Relaxed structures from a DFT study of Cl on S's site in free-standing monolayer WSSe (Janus 2H)

They can include metastable forms and reference structures, such as a clean host or a free molecule. Learned potentials proposed many of the starting structures, and made any amorphous part.

A slab (ClS35Se36W36, charge -2, net moment 3 μB), relaxed in r2SCAN+rVV10:
108
Lattice="19.4011 0 0 -9.7005 16.8018 0 0 0 19" pbc="T T F"
Se 3.248 1.859 7.836
Se 9.702 1.862 7.844
Se 16.156 1.858 7.837
Se -1.617 4.682 7.836
Se 1.617 4.681 7.837
Se 4.853 4.667 7.849
Se 8.081 4.665 7.847
Se 11.322 4.665 7.847
Se 14.55 4.667 7.85
Se 6.465 7.464 7.847
Se 12.938 7.465 7.847
Se -4.846 10.269 7.844
Se -1.618 10.265 7.845
Se 1.619 10.265 7.845
Se 4.847 10.269 7.844
Se 8.085 10.271 7.847
Se 11.317 10.271 7.847
Se -3.236 13.067 7.845
Se 3.237 13.066 7.845
Se 9.701 13.065 7.849
Se -8.071 15.862 7.837
Se -1.617 15.87 7.845
Se 1.618 15.87 7.845
Se 8.071 15.859 7.835
Se 6.464 1.87 7.85
Se 12.939 1.87 7.85
Se -3.235 7.462 7.85
Se 0 7.454 7.856
Se 3.235 7.461 7.85
Se 9.701 7.467 7.856
Se -6.472 13.069 7.85
Se 0.001 13.067 7.854
Se 6.473 13.068 7.851
Se -4.861 15.874 7.856
Se 4.862 15.874 7.856
Se 0 1.866 7.989
W 8.09 2.801 9.545
W 11.313 2.801 9.545
W 6.47 5.601 9.546
W 9.701 5.59 9.546
W 12.933 5.601 9.546
W -1.617 8.406 9.546
W 1.618 8.406 9.546
W 4.855 8.403 9.545
W 8.076 8.405 9.546
W 11.327 8.405 9.546
W 14.547 8.404 9.545
W -3.231 11.202 9.543
W 0 11.191 9.544
W 3.232 11.201 9.543
W 6.467 11.194 9.545
W 9.701 11.198 9.546
W 12.935 11.195 9.545
W -4.845 13.997 9.546
W -1.624 14.005 9.544
W 1.625 14.005 9.544
W 4.846 13.997 9.546
W -3.228 16.799 9.546
W 0.001 16.799 9.543
W 3.229 16.799 9.546
W 3.225 0.007 9.558
W 16.179 0.004 9.558
W 4.844 2.789 9.554
W 14.559 2.788 9.554
W 1.736 2.865 9.567
W 17.669 2.87 9.567
W -3.22 5.599 9.554
W -0.001 5.588 9.558
W 3.221 5.599 9.554
W -8.078 14.013 9.553
W 8.078 14.012 9.554
W 9.696 16.665 9.567
S 3.269 1.854 11.112
S 6.476 1.865 11.075
S 9.701 1.862 11.073
S 12.927 1.865 11.075
S 16.135 1.854 11.111
S -1.623 4.703 11.113
S 1.623 4.701 11.11
S 4.855 4.669 11.074
S 8.083 4.665 11.074
S 11.319 4.665 11.074
S 14.547 4.668 11.074
S -3.236 7.475 11.075
S 0 7.47 11.072
S 3.237 7.474 11.075
S 6.466 7.466 11.074
S 9.701 7.467 11.067
S 12.936 7.466 11.074
S -4.847 10.269 11.073
S -1.618 10.27 11.075
S 1.618 10.27 11.075
S 4.847 10.268 11.073
S 8.084 10.268 11.075
S 11.318 10.269 11.074
S -6.462 13.062 11.075
S -3.231 13.065 11.074
S 0 13.067 11.065
S 3.232 13.065 11.075
S 6.462 13.061 11.075
S 9.701 13.063 11.074
S -8.057 15.846 11.11
S 8.055 15.843 11.113
S -4.847 15.866 11.071
S -1.613 15.867 11.074
S 1.614 15.867 11.074
S 4.848 15.866 11.072
Cl 0 1.866 11.165

A slab (ClS35Se36W36, charge +1), relaxed in HSE06:
108
Lattice="19.3317 0 0 -9.6658 16.7417 0 0 0 19" pbc="T T F"
Se 6.444 1.864 7.85
Se 9.666 1.863 7.846
Se 12.889 1.864 7.85
Se 8.055 4.653 7.847
Se 11.277 4.653 7.847
Se -3.223 7.441 7.85
Se 3.224 7.441 7.85
Se 6.445 7.442 7.847
Se 9.666 7.442 7.845
Se 12.887 7.442 7.847
Se -4.834 10.232 7.846
Se -1.611 10.23 7.846
Se 1.611 10.23 7.846
Se 4.834 10.232 7.846
Se 8.056 10.232 7.846
Se 11.276 10.232 7.846
Se -6.446 13.022 7.85
Se -3.224 13.024 7.846
Se 0 13.023 7.845
Se 3.224 13.024 7.846
Se 6.446 13.022 7.85
Se -1.613 15.815 7.846
Se 1.613 15.815 7.846
Se 0 1.862 7.909
Se 3.218 1.872 7.861
Se 16.114 1.872 7.861
Se -1.618 4.644 7.861
Se 1.618 4.644 7.861
Se 4.834 4.652 7.854
Se 14.498 4.653 7.854
Se 0 7.434 7.855
Se 9.666 13.022 7.854
Se -8.066 15.812 7.86
Se -4.84 15.818 7.855
Se 4.841 15.818 7.855
Se 8.066 15.811 7.86
W 6.443 0.004 9.544
W 9.666 0.002 9.54
W 12.889 0.004 9.543
W 8.056 2.794 9.542
W 11.276 2.794 9.542
W 6.447 5.584 9.544
W 9.666 5.583 9.541
W 12.885 5.584 9.544
W -4.835 8.373 9.542
W -1.613 8.371 9.543
W 1.613 8.371 9.544
W 4.835 8.373 9.542
W 8.056 8.372 9.541
W 11.276 8.372 9.541
W -6.445 11.161 9.541
W -3.222 11.163 9.54
W 0 11.162 9.539
W 3.223 11.163 9.54
W 6.445 11.161 9.542
W 9.666 11.16 9.544
W -4.835 13.953 9.543
W -1.612 13.954 9.539
W 1.612 13.954 9.539
W 4.836 13.953 9.543
W 3.212 0.008 9.553
W 16.12 0.008 9.553
W 1.638 2.808 9.563
W 4.838 2.793 9.552
W 14.494 2.793 9.552
W 17.694 2.807 9.563
W -3.225 5.586 9.552
W 0 5.571 9.553
W 3.225 5.586 9.552
W -8.053 13.949 9.552
W 8.054 13.948 9.552
W 9.666 16.713 9.563
S 3.239 1.863 11.085
S 6.452 1.862 11.072
S 9.666 1.862 11.067
S 12.88 1.862 11.072
S 16.093 1.863 11.085
S -1.62 4.666 11.084
S 1.621 4.666 11.085
S 4.842 4.657 11.076
S 8.058 4.654 11.069
S 11.274 4.654 11.069
S 14.49 4.657 11.076
S -3.226 7.45 11.072
S 0 7.442 11.071
S 3.226 7.45 11.072
S 6.447 7.444 11.069
S 9.666 7.443 11.068
S 12.885 7.444 11.069
S -4.833 10.233 11.067
S -1.611 10.234 11.067
S 1.611 10.234 11.067
S 4.833 10.233 11.067
S 8.055 10.23 11.069
S 11.277 10.23 11.069
S -6.44 13.016 11.072
S -3.221 13.023 11.067
S 0 13.023 11.065
S 3.222 13.023 11.067
S 6.44 13.016 11.072
S 9.666 13.013 11.076
S -8.048 15.798 11.085
S -4.834 15.814 11.071
S -1.61 15.813 11.067
S 1.611 15.813 11.067
S 4.834 15.814 11.071
S 8.048 15.798 11.084
Cl 0 1.862 11.155

A slab (ClS35Se36W36, net moment 1 μB), relaxed in HSE06:
108
Lattice="19.3317 0 0 -9.6658 16.7417 0 0 0 19" pbc="T T F"
Se -8.022 15.789 7.725
Se 8.022 15.789 7.725
Se 3.202 1.882 7.816
Se 6.436 1.866 7.796
Se 9.666 1.863 7.79
Se 12.896 1.866 7.796
Se 16.13 1.882 7.816
Se -1.611 4.637 7.819
Se 1.611 4.637 7.818
Se 4.828 4.647 7.798
Se 8.053 4.649 7.788
Se 11.279 4.649 7.788
Se 14.504 4.647 7.798
Se -3.219 7.438 7.785
Se 0 7.432 7.793
Se 3.22 7.438 7.785
Se 6.441 7.434 7.779
Se 9.666 7.434 7.776
Se 12.891 7.434 7.779
Se -4.828 10.227 7.771
Se -1.609 10.23 7.778
Se 1.609 10.23 7.778
Se 4.828 10.227 7.771
Se 8.052 10.223 7.764
Se 11.28 10.223 7.764
Se -6.431 13.011 7.759
Se -3.218 13.025 7.773
Se 0 13.025 7.778
Se 3.218 13.025 7.773
Se 6.432 13.011 7.759
Se 9.666 13.011 7.753
Se -4.835 15.824 7.786
Se -1.612 15.818 7.785
Se 1.612 15.818 7.785
Se 4.835 15.824 7.786
Se 0 1.866 7.866
W -8.045 13.943 9.441
W 8.046 13.943 9.441
W 9.666 16.644 9.382
W 3.208 0.002 9.478
W 6.444 0.001 9.482
W 9.666 0.001 9.48
W 12.888 0.001 9.482
W 16.124 0.002 9.478
W -1.621 2.816 9.539
W 1.622 2.816 9.539
W 4.832 2.793 9.5
W 8.055 2.792 9.484
W 11.277 2.792 9.484
W 14.5 2.793 9.5
W -3.226 5.592 9.494
W 0 5.586 9.505
W 3.227 5.592 9.494
W 6.445 5.582 9.483
W 9.666 5.581 9.477
W 12.887 5.582 9.483
W -4.834 8.374 9.472
W -1.611 8.376 9.478
W 1.612 8.376 9.478
W 4.834 8.374 9.472
W 8.055 8.37 9.466
W 11.277 8.37 9.466
W -6.443 11.158 9.459
W -3.221 11.163 9.467
W 0 11.164 9.471
W 3.222 11.163 9.467
W 6.443 11.158 9.459
W 9.666 11.155 9.451
W -4.834 13.948 9.464
W 4.834 13.948 9.464
W -1.611 13.953 9.472
W 1.612 13.953 9.472
S 3.235 1.846 11.027
S 16.097 1.846 11.027
S 6.449 1.857 11.014
S 9.666 1.86 11.009
S 12.883 1.857 11.014
S -1.628 4.694 11.036
S 1.629 4.694 11.036
S 4.84 4.66 11.019
S 8.057 4.655 11.008
S 11.275 4.655 11.008
S 14.492 4.66 11.019
S 6.447 7.449 11
S 9.666 7.447 10.996
S 12.885 7.449 11
S -3.228 7.46 11.008
S 0 7.459 11.013
S 3.228 7.46 11.008
S -4.835 10.237 10.992
S -1.612 10.24 10.998
S 1.613 10.24 10.998
S 4.836 10.237 10.992
S 8.057 10.234 10.985
S 11.275 10.234 10.985
S -6.449 13.018 10.983
S -3.226 13.022 10.994
S 0 13.023 10.998
S 3.226 13.022 10.994
S 6.449 13.018 10.983
S 9.666 13.019 10.965
S -8.077 15.799 10.976
S -4.841 15.805 10.996
S -1.611 15.809 11.005
S 1.612 15.808 11.005
S 4.841 15.805 10.996
S 8.077 15.799 10.976
Cl 0 2.088 11.275

A slab (ClS35Se36W36, net moment 1 μB), relaxed in HSE06:
108
Lattice="19.3317 0 0 -9.6658 16.7417 0 0 0 19" pbc="T T F"
Se 6.438 1.861 7.848
Se 9.663 1.862 7.842
Se 12.887 1.865 7.845
Se -1.621 4.667 7.829
Se 8.051 4.65 7.844
Se 11.276 4.653 7.843
Se 14.497 4.655 7.847
Se -3.224 7.445 7.846
Se 3.22 7.435 7.848
Se 6.442 7.438 7.843
Se 9.664 7.44 7.841
Se 12.887 7.443 7.841
Se -4.83 10.232 7.841
Se -1.609 10.231 7.841
Se 1.612 10.229 7.842
Se 4.833 10.228 7.842
Se 8.057 10.23 7.842
Se 11.278 10.23 7.841
Se -6.44 13.016 7.846
Se -3.219 13.022 7.84
Se 0.003 13.022 7.841
Se 3.226 13.023 7.842
Se 6.448 13.02 7.844
Se 9.669 13.019 7.846
Se -8.041 15.792 7.825
Se -1.611 15.813 7.842
Se 1.614 15.814 7.842
Se 4.842 15.817 7.849
Se -0.028 1.843 7.93
Se 3.206 1.866 7.862
Se 16.102 1.865 7.855
Se 1.608 4.632 7.862
Se 4.826 4.646 7.855
Se 0 7.435 7.852
Se -4.836 15.814 7.852
Se 8.055 15.808 7.855
W 6.447 -0.001 9.54
W 9.666 0 9.535
W 12.888 0 9.538
W 16.108 0.005 9.55
W 8.053 2.791 9.538
W 11.272 2.793 9.536
W 14.489 2.799 9.544
W -3.216 5.59 9.546
W 6.443 5.58 9.541
W 9.663 5.581 9.536
W 12.885 5.587 9.537
W -4.835 8.376 9.537
W -1.612 8.376 9.538
W 1.612 8.373 9.539
W 4.833 8.369 9.537
W 8.053 8.369 9.535
W 11.276 8.371 9.535
W -6.44 11.156 9.537
W -3.219 11.162 9.534
W 0.002 11.161 9.534
W 3.222 11.161 9.535
W 6.445 11.157 9.535
W 9.67 11.157 9.537
W -4.828 13.947 9.538
W 8.058 13.941 9.542
W -8.041 13.952 9.545
W -1.609 13.952 9.534
W 1.613 13.952 9.534
W 4.834 13.952 9.537
W -9.603 16.645 9.546
W 1.631 2.802 9.568
W 4.831 2.785 9.551
W 17.663 2.881 9.55
W -0.008 5.573 9.551
W 3.217 5.581 9.55
W -6.454 16.736 9.551
S 3.234 1.853 11.083
S 6.45 1.857 11.068
S 9.664 1.86 11.062
S 12.878 1.862 11.064
S 16.087 1.872 11.069
S -1.621 4.694 11.108
S 1.612 4.664 11.084
S 4.836 4.652 11.071
S 8.055 4.651 11.064
S 11.274 4.653 11.062
S 14.492 4.662 11.066
S -0.001 7.446 11.065
S 3.223 7.447 11.068
S 6.444 7.442 11.064
S 9.665 7.441 11.061
S 12.886 7.445 11.063
S -3.226 7.454 11.065
S -4.829 10.233 11.063
S -1.609 10.235 11.062
S 1.612 10.234 11.062
S 4.833 10.23 11.061
S 8.056 10.229 11.061
S 11.279 10.228 11.063
S -6.434 13.01 11.065
S -3.216 13.02 11.063
S 0.002 13.022 11.06
S 3.222 13.021 11.061
S 6.442 13.014 11.063
S 9.672 13.012 11.064
S -8.017 15.779 11.11
S -4.827 15.807 11.065
S -1.607 15.81 11.063
S 1.611 15.811 11.062
S 4.83 15.81 11.066
S 8.058 15.792 11.064
Cl -0.009 1.862 11.175

A slab (ClS35Se36W36, charge -1, net moment 2 μB), relaxed in HSE06:
108
Lattice="19.3317 0 0 -9.6658 16.7417 0 0 0 19" pbc="T T F"
Se -8.013 15.785 7.737
Se 8.014 15.785 7.737
Se 3.206 1.878 7.825
Se 6.437 1.866 7.809
Se 9.666 1.862 7.803
Se 12.895 1.866 7.809
Se 16.126 1.877 7.825
Se -1.612 4.645 7.821
Se 1.613 4.645 7.821
Se 4.83 4.648 7.809
Se 8.053 4.648 7.8
Se 11.279 4.648 7.8
Se 14.502 4.648 7.809
Se -3.219 7.438 7.801
Se 0 7.432 7.81
Se 3.22 7.438 7.801
Se 6.442 7.436 7.794
Se 9.666 7.435 7.791
Se 12.89 7.436 7.794
Se -4.827 10.228 7.786
Se -1.609 10.232 7.79
Se 1.609 10.232 7.79
Se 4.827 10.228 7.786
Se 8.052 10.225 7.779
Se 11.28 10.225 7.779
Se -6.43 13.011 7.777
Se -3.217 13.024 7.788
Se 0 13.024 7.793
Se 3.217 13.024 7.788
Se 6.431 13.011 7.777
Se 9.666 13.014 7.774
Se -4.834 15.823 7.803
Se -1.61 15.817 7.798
Se 1.611 15.817 7.798
Se 4.835 15.823 7.803
Se 0 1.844 7.903
W 9.666 16.59 9.412
W 9.666 -0.001 9.492
W 1.648 2.836 9.542
W 4.833 2.794 9.509
W 8.058 2.793 9.496
W 11.274 2.793 9.496
W 14.499 2.794 9.509
W 17.684 2.836 9.542
W -3.225 5.588 9.505
W 0 5.581 9.515
W 3.225 5.588 9.505
W 6.446 5.581 9.494
W 9.666 5.579 9.489
W 12.886 5.581 9.494
W -4.834 8.376 9.484
W -1.609 8.382 9.491
W 1.609 8.382 9.491
W 4.835 8.376 9.484
W 8.055 8.373 9.48
W 11.277 8.373 9.48
W -3.22 11.164 9.48
W 0 11.162 9.483
W 3.22 11.164 9.48
W 6.443 11.154 9.474
W 9.666 11.152 9.466
W 12.89 11.154 9.474
W -4.828 13.949 9.478
W 4.829 13.949 9.478
W -8.04 13.951 9.46
W -1.611 13.954 9.485
W 1.611 13.954 9.485
W 8.04 13.951 9.46
W -6.458 16.738 9.495
W -3.218 16.74 9.495
W 3.218 16.74 9.495
W 6.458 16.738 9.495
S 3.239 1.848 11.037
S 16.093 1.848 11.037
S 6.451 1.858 11.022
S 9.666 1.859 11.019
S 12.881 1.858 11.022
S 4.841 4.659 11.027
S 8.058 4.654 11.018
S 11.274 4.654 11.018
S 14.491 4.659 11.027
S 6.447 7.448 11.01
S 9.666 7.446 11.007
S 12.885 7.448 11.01
S -3.226 7.459 11.015
S 0 7.457 11.02
S 3.227 7.459 11.015
S -4.833 10.236 11.005
S -1.612 10.241 11.012
S 1.612 10.241 11.012
S 4.834 10.236 11.005
S 8.057 10.234 10.999
S 11.275 10.234 10.999
S -6.443 13.016 10.996
S -3.222 13.021 11.008
S 0 13.021 11.009
S 3.223 13.021 11.008
S 6.444 13.016 10.996
S 9.666 13.02 10.976
S -8.062 15.79 11.007
S -4.836 15.805 11.008
S -1.609 15.807 11.017
S 1.609 15.807 11.017
S 4.836 15.805 11.008
S 8.062 15.79 11.007
S -1.63 4.696 11.05
S 1.63 4.696 11.05
Cl 0 2.043 11.263

A slab (ClS35Se36W36, charge +1), relaxed in rev-vdW-DF2:
108
Lattice="19.4273 0 0 -9.7137 16.8245 0 0 0 19" pbc="T T F"
Se 3.235 1.879 7.845
Se 6.474 1.871 7.835
Se 9.712 1.87 7.828
Se 12.952 1.872 7.83
Se 16.193 1.879 7.84
Se -1.626 4.666 7.84
Se 1.626 4.666 7.842
Se 4.858 4.673 7.837
Se 8.095 4.674 7.828
Se 11.332 4.675 7.827
Se 14.57 4.674 7.834
Se -3.24 7.476 7.831
Se 0 7.47 7.835
Se 3.24 7.475 7.831
Se 6.478 7.476 7.827
Se 9.714 7.477 7.826
Se 12.95 7.478 7.827
Se -4.858 10.282 7.828
Se -1.62 10.28 7.828
Se 1.619 10.279 7.826
Se 4.859 10.281 7.826
Se 8.097 10.281 7.827
Se 11.332 10.281 7.828
Se -6.478 13.086 7.835
Se -3.242 13.088 7.83
Se -0.001 13.086 7.827
Se 3.24 13.087 7.826
Se 6.48 13.085 7.831
Se 9.715 13.085 7.837
Se -8.103 15.888 7.845
Se -4.865 15.894 7.84
Se -1.623 15.892 7.83
Se 1.62 15.892 7.827
Se 4.864 15.894 7.834
Se 8.107 15.887 7.842
Se 0 1.87 7.892
W 9.713 0.001 9.544
W 12.953 0.002 9.545
W 8.096 2.807 9.546
W 11.331 2.806 9.544
W 6.479 5.61 9.547
W 9.714 5.609 9.543
W 12.948 5.61 9.545
W -1.621 8.41 9.546
W 1.621 8.41 9.545
W 4.86 8.412 9.543
W 8.096 8.412 9.543
W 11.332 8.412 9.543
W 14.567 8.412 9.544
W -3.239 11.216 9.544
W 0 11.215 9.542
W 3.239 11.216 9.541
W 6.478 11.214 9.544
W 9.714 11.212 9.548
W 12.95 11.214 9.546
W -1.62 14.021 9.544
W 1.62 14.021 9.541
W 4.86 14.02 9.545
W 3.228 0.006 9.56
W 6.474 0.003 9.551
W 16.2 0.006 9.554
W 1.645 2.821 9.567
W 4.862 2.807 9.559
W 14.565 2.806 9.553
W 17.781 2.82 9.565
W 0 5.597 9.555
W 3.242 5.611 9.556
W 16.184 5.612 9.554
W -4.86 14.02 9.551
W 8.095 14.015 9.556
W 11.333 14.015 9.559
W 9.713 16.794 9.567
S 3.253 1.873 11.106
S 6.484 1.871 11.094
S 9.715 1.87 11.086
S 12.944 1.87 11.088
S 16.172 1.87 11.101
S -1.629 4.688 11.102
S 1.627 4.688 11.102
S 4.866 4.681 11.096
S 8.098 4.676 11.088
S 11.33 4.675 11.087
S 14.561 4.679 11.093
S -3.243 7.484 11.09
S 0 7.477 11.087
S 3.243 7.485 11.089
S 6.479 7.48 11.087
S 9.714 7.477 11.086
S 12.949 7.479 11.087
S -4.857 10.28 11.087
S -1.618 10.281 11.084
S 1.62 10.282 11.083
S 4.858 10.282 11.084
S 8.094 10.278 11.087
S 11.332 10.277 11.088
S -6.473 13.077 11.094
S -3.237 13.085 11.087
S 0.001 13.085 11.083
S 3.238 13.085 11.083
S 6.472 13.078 11.089
S 9.713 13.075 11.096
S -8.089 15.875 11.105
S -4.858 15.89 11.094
S -1.618 15.89 11.087
S 1.619 15.89 11.084
S 4.859 15.89 11.087
S 8.087 15.875 11.102
Cl -0.002 1.871 11.174

A slab (ClS35Se36W36, net moment 1 μB), relaxed in rev-vdW-DF2:
108
Lattice="19.4273 0 0 -9.7137 16.8245 0 0 0 19" pbc="T T F"
Se 3.244 1.874 7.81
Se 6.473 1.872 7.827
Se 9.713 1.87 7.824
Se 12.954 1.872 7.827
Se 16.182 1.873 7.809
Se -1.626 4.669 7.828
Se 1.628 4.67 7.828
Se 4.857 4.675 7.824
Se 8.096 4.674 7.821
Se 11.332 4.674 7.821
Se 14.571 4.675 7.824
Se -3.241 7.474 7.824
Se 0 7.462 7.834
Se 3.241 7.475 7.824
Se 6.478 7.476 7.822
Se 9.714 7.478 7.821
Se 12.95 7.476 7.822
Se -4.859 10.283 7.822
Se -1.619 10.279 7.822
Se 1.619 10.279 7.822
Se 4.859 10.284 7.822
Se 8.095 10.284 7.823
Se 11.332 10.284 7.823
Se -6.478 13.09 7.827
Se -3.239 13.086 7.822
Se 0 13.085 7.823
Se 3.239 13.086 7.822
Se 6.478 13.09 7.827
Se 9.714 13.092 7.836
Se -8.104 15.895 7.833
Se -4.864 15.896 7.83
Se -1.621 15.891 7.823
Se 1.62 15.891 7.822
Se 4.864 15.896 7.83
Se 8.104 15.895 7.833
Se 0 1.88 7.89
W 3.229 0.017 9.548
W 6.477 0.001 9.54
W 9.714 -0.001 9.537
W 12.95 0.001 9.54
W 16.199 0.017 9.547
W 1.694 2.81 9.545
W 4.851 2.8 9.546
W 8.098 2.808 9.539
W 11.33 2.808 9.539
W 14.577 2.8 9.546
W 17.732 2.806 9.544
W 0.002 5.587 9.548
W 3.245 5.609 9.544
W 6.481 5.607 9.539
W 9.714 5.609 9.537
W 12.947 5.607 9.539
W 16.184 5.608 9.544
W -1.62 8.412 9.54
W 1.619 8.412 9.54
W 4.862 8.413 9.537
W 8.094 8.414 9.537
W 11.334 8.414 9.537
W 14.566 8.413 9.537
W -3.238 11.216 9.537
W 0 11.214 9.537
W 3.238 11.216 9.537
W 6.478 11.215 9.539
W 9.714 11.213 9.542
W 12.95 11.215 9.539
W -4.855 14.022 9.541
W -1.622 14.021 9.537
W 1.622 14.021 9.537
W 4.855 14.022 9.541
W -8.091 14.026 9.551
W 8.092 14.026 9.551
W 9.714 16.792 9.563
S 3.262 1.864 11.116
S 6.481 1.87 11.081
S 9.714 1.87 11.079
S 12.946 1.87 11.08
S 16.164 1.863 11.116
S -1.636 4.675 11.084
S 1.637 4.677 11.086
S 4.866 4.676 11.083
S 8.098 4.675 11.081
S 11.329 4.675 11.081
S 14.563 4.675 11.082
S -3.242 7.482 11.08
S 0 7.471 11.077
S 3.242 7.483 11.08
S 6.479 7.478 11.08
S 9.714 7.479 11.078
S 12.949 7.477 11.079
S -4.857 10.282 11.079
S -1.619 10.282 11.08
S 1.619 10.282 11.08
S 4.857 10.282 11.079
S 8.093 10.28 11.081
S 11.334 10.28 11.081
S -6.47 13.082 11.084
S -3.237 13.085 11.081
S 0 13.085 11.076
S 3.237 13.085 11.081
S 6.47 13.082 11.084
S 9.714 13.082 11.085
S -8.084 15.882 11.099
S -4.858 15.894 11.08
S -1.619 15.889 11.079
S 1.619 15.889 11.079
S 4.858 15.894 11.08
S 8.084 15.882 11.099
Cl 0.002 1.864 11.191

A slab (ClS35Se36W36, charge -1), relaxed in rev-vdW-DF2:
108
Lattice="19.4273 0 0 -9.7137 16.8245 0 0 0 19" pbc="T T F"
Se 0 1.869 7.582
Se 3.197 1.901 7.788
Se 6.465 1.871 7.757
Se 9.714 1.871 7.759
Se 12.963 1.871 7.758
Se 16.23 1.9 7.789
Se -1.625 4.622 7.788
Se 1.625 4.622 7.788
Se 4.863 4.677 7.76
Se 8.095 4.674 7.759
Se 11.332 4.674 7.76
Se 14.564 4.677 7.761
Se -3.234 7.467 7.757
Se 0 7.451 7.76
Se 3.234 7.467 7.757
Se 6.477 7.478 7.759
Se 9.714 7.478 7.759
Se 12.951 7.477 7.759
Se -4.858 10.281 7.759
Se -1.619 10.274 7.76
Se 1.619 10.274 7.761
Se 4.858 10.281 7.759
Se 8.095 10.281 7.76
Se 11.332 10.281 7.759
Se -6.483 13.095 7.757
Se -3.244 13.09 7.76
Se 0 13.086 7.757
Se 3.244 13.09 7.761
Se 6.483 13.095 7.758
Se 9.713 13.079 7.761
Se -8.143 15.91 7.788
Se -4.879 15.903 7.76
Se -1.625 15.893 7.761
Se 1.626 15.893 7.761
Se 4.879 15.903 7.761
Se 8.142 15.91 7.789
W 3.222 0.009 9.479
W 6.463 0.003 9.474
W 9.714 0.001 9.472
W 12.964 0.003 9.475
W 16.205 0.009 9.48
W 0 0.174 9.477
W -1.468 2.717 9.477
W 1.468 2.717 9.477
W 4.874 2.828 9.482
W 8.091 2.8 9.473
W 11.336 2.8 9.474
W 14.553 2.828 9.483
W 0 5.59 9.479
W 3.268 5.611 9.482
W 6.479 5.61 9.476
W 9.714 5.608 9.474
W 12.948 5.61 9.476
W 16.16 5.611 9.483
W -4.851 8.411 9.473
W -1.615 8.4 9.474
W 1.615 8.4 9.474
W 4.851 8.411 9.473
W 8.094 8.413 9.474
W 11.333 8.413 9.474
W -6.474 11.222 9.473
W -3.239 11.216 9.471
W 0 11.215 9.471
W 3.239 11.216 9.472
W 6.474 11.222 9.473
W 9.714 11.213 9.476
W -4.866 14.03 9.474
W -1.62 14.021 9.471
W 1.62 14.021 9.472
W 4.866 14.03 9.475
W 8.107 13.993 9.483
W 11.32 13.993 9.483
S 3.209 1.89 11.001
S 6.475 1.868 11.023
S 9.713 1.868 11.014
S 12.952 1.868 11.024
S 16.218 1.89 11.002
S -1.622 4.639 11.001
S 1.622 4.638 11
S 4.872 4.682 11.028
S 8.097 4.671 11.015
S 11.33 4.671 11.015
S 14.556 4.682 11.029
S -3.236 7.478 11.023
S 0 7.46 11.018
S 3.236 7.477 11.023
S 6.475 7.481 11.015
S 9.714 7.478 11.014
S 12.952 7.481 11.015
S -4.856 10.282 11.013
S -1.618 10.277 11.01
S 1.618 10.277 11.01
S 4.856 10.282 11.014
S 8.091 10.281 11.015
S 11.336 10.281 11.015
S -6.475 13.087 11.023
S -3.241 13.089 11.01
S 0 13.086 11.012
S 3.241 13.089 11.011
S 6.475 13.087 11.024
S 9.714 13.069 11.029
S -8.126 15.905 11.001
S -4.872 15.899 11.018
S -1.623 15.891 11.01
S 1.623 15.891 11.011
S 4.872 15.899 11.019
S 8.127 15.905 11.001
Cl 0 1.87 11.418
